Relaxed point defects in Cs3P7 (P41)

Each is one defect in a periodic cell, named by the atoms that it adds and removes. Nearby atoms may have rearranged, and its site needn't be the most stable one. Unless it was free, the lattice is the bulk crystal's, which may come from another functional.

P in place of one Cs atom (Cs23P57, charge -3, atomic moments summing to 0.4 μB), loosely relaxed in r2SCAN:
80
Lattice="9.1731 9.1731 0 -9.1731 9.1731 0 0 0 16.8317" pbc="T T T"
Cs 0.319 1.568 0.096
P 6.079 9.292 0.639
P -3.09 9.172 0.698
P -5.051 8.354 0.812
P 4.136 8.437 0.785
P 1.217 14.191 1.642
P 1.207 5.033 1.786
Cs 4.117 11.732 2.603
P 0.196 15.814 2.581
P 0.14 6.641 2.69
Cs -5.032 11.652 2.745
P -1.611 12.833 2.918
P 0.553 12.591 2.965
P 0.595 3.444 3.14
P -1.583 3.612 3.088
P -1.697 14.876 3.495
P -1.725 5.675 3.593
Cs -5.443 6.801 4.06
Cs 3.68 6.925 4.077
Cs -0.917 9.755 4.728
P 0.107 15.211 4.787
P 0.057 6.097 4.924
P 1.108 13.339 4.923
P 1.101 4.252 5.09
Cs -0.459 0.597 5.171
P 4.143 10.201 5.886
P -4.854 9.995 6.003
P 2.465 9.269 6.795
P -6.46 8.903 6.864
Cs -2.327 3.763 6.974
P 5.7 9.472 7.227
P -3.461 7.192 7.265
P 5.347 7.325 7.254
P -3.287 9.368 7.387
P -5.519 6.986 7.721
P 3.287 7.358 7.76
Cs -0.227 16.281 8.247
Cs 2.17 12.619 8.289
Cs 2.473 3.434 8.484
Cs -0.227 7.701 8.586
P -0.327 1.364 8.79
P 3.018 9.22 9.038
P -6.002 8.761 9.07
P 4.927 10.128 9.169
P -4.162 9.795 9.333
P -0.869 4.588 9.991
P -1.097 13.446 10.314
P -0.445 2.514 10.491
Cs 5.318 6.854 10.931
Cs -3.808 6.589 11.076
P -0.073 11.791 11.146
P 1.817 14.704 11.5
P -0.156 5.841 11.606
P 2.013 5.535 11.658
P -0.345 14.998 11.658
P 1.882 12.639 11.985
Cs -7.977 9.258 12.177
P 2.08 3.515 12.341
Cs -3.551 11.534 12.549
Cs 5.887 11.581 12.475
Cs 1.527 8.91 12.568
P 0.119 12.274 13.382
P -0.744 5.046 13.56
P -0.828 14.162 13.604
P 0.46 3.281 13.741
P 4.899 8.314 14.32
P -4.304 8.302 14.35
P 6.595 9.199 15.24
Cs 2.551 14.65 15.163
Cs 2.667 5.466 15.303
P -2.586 9.136 15.284
P -5.82 9.062 15.722
P 3.367 9.066 15.682
P 3.769 11.212 15.668
P -5.359 11.197 15.794
P 5.829 11.145 16.17
P -3.306 11.064 16.278
Cs -2.162 5.743 16.749
Cs 0.285 10.736 16.82
Cs -2.232 14.981 16.762
